Relaxed surfaces of Ge2C3N6 (R-3c)

Miller indices refer to the conventional cell with roughly a = 8.7 Å, c = 20.7 Å. A slab's termination, or an adsorbate's site, needn't be the most stable one. Unless it was free, the lattice is the bulk crystal's, which may come from another functional.

A (10-14) slab (18 C, 12 Ge and 36 N atoms), relaxed in r2SCAN with the first 34 atoms held:
66
Lattice="8.8859 0 0 0 12.4073 0 0 0 29.1862" pbc="T T F"
N 6.117 1.059 11.751
N 2.769 7.262 11.751
C 7.123 0.416 11.984
C 1.763 6.619 11.984
N 0.687 6.078 12.148
N 8.199 12.282 12.148
N 5.129 5.848 12.712
N 3.756 12.052 12.712
C 6.206 5.307 12.876
C 2.68 11.511 12.876
N 7.212 4.664 13.109
N 1.674 10.868 13.109
Ge 0 5.196 13.583
Ge 0 11.4 13.583
N 0.987 3.681 13.777
N 7.899 9.885 13.777
C 0.916 2.781 14.593
C 7.97 8.985 14.593
N 0.987 1.882 15.409
N 7.899 8.085 15.409
Ge 0 0.366 15.603
Ge 0 6.57 15.603
N 7.212 0.898 16.077
N 1.674 7.102 16.077
C 6.206 0.256 16.31
C 2.68 6.459 16.31
N 3.756 5.918 16.474
N 5.129 12.121 16.474
N 8.199 5.688 17.039
N 0.687 11.892 17.039
C 7.123 5.147 17.203
C 1.763 11.35 17.203
N 6.117 4.504 17.436
N 2.769 10.708 17.436
Ge 8.783 12.187 6.567
N 6.989 11.928 6.922
C 5.912 11.816 7.442
N 4.76 11.735 7.859
N 0.499 11.539 8.192
C 1.518 11.235 8.774
N 2.443 10.838 9.463
Ge 4.205 11.268 9.531
N 5.044 7.328 10.035
C 4.995 8.554 10.075
N 5.093 9.762 10.083
N 3.798 4.588 10.493
C 3.765 3.408 10.815
N 3.603 2.222 11.04
Ge 4.2 6.226 11.205
Ge 4.425 0.599 11.28
Ge 4.461 11.167 17.906
Ge 4.686 5.54 17.981
N 5.283 9.545 18.147
C 5.121 8.358 18.371
N 5.088 7.178 18.694
N 3.793 2.004 19.103
C 3.891 3.212 19.111
N 3.842 4.438 19.152
Ge 4.681 0.498 19.655
N 6.443 0.928 19.723
C 7.368 0.531 20.413
N 8.387 0.227 20.994
N 4.125 0.032 21.327
C 2.974 12.358 21.744
N 1.897 12.246 22.264
Ge 0.102 11.987 22.619

A (0001) slab (12 C, 8 Ge and 24 N atoms), relaxed in r2SCAN:
44
Lattice="8.8859 0 0 -4.4429 7.6954 0 0 0 25.4086" pbc="T T F"
Ge 0 0 6.883
N 3.834 0.98 7.376
N 6.121 2.83 7.376
N 3.374 3.886 7.376
C 2.714 0.508 7.529
C 7.089 2.096 7.529
C 3.526 5.091 7.529
N -0.773 1.476 7.704
N 3.551 6.288 7.704
N -2.779 7.627 7.704
Ge 4.443 2.565 8.038
Ge 4.443 2.565 10.485
N 0.687 3.593 10.794
N -1.675 5.304 10.794
N 0.988 6.494 10.794
C 1.762 3.055 10.983
C -2.678 4.642 10.983
C 0.916 7.694 10.983
N 5.424 1.198 11.175
N 2.768 2.399 11.175
N 5.137 4.099 11.175
Ge 0 5.13 11.482
Ge 0 5.13 13.926
N 1.675 0.166 14.233
N 7.905 1.368 14.233
N 3.749 6.162 14.233
C -0.916 2.567 14.425
C 2.678 5.619 14.425
C -1.762 7.205 14.425
N -0.988 3.766 14.615
N 1.675 4.957 14.615
N -0.687 6.668 14.615
Ge 0 0 14.923
Ge 0 0 17.37
N 5.216 1.089 17.705
N 2.779 2.634 17.705
N 5.335 3.972 17.705
C 6.24 0.469 17.88
C 1.729 2.057 17.88
C 5.36 5.17 17.88
N 0.609 1.586 18.033
N -3.374 6.375 18.033
N 2.765 7.43 18.033
Ge 4.443 2.565 18.525
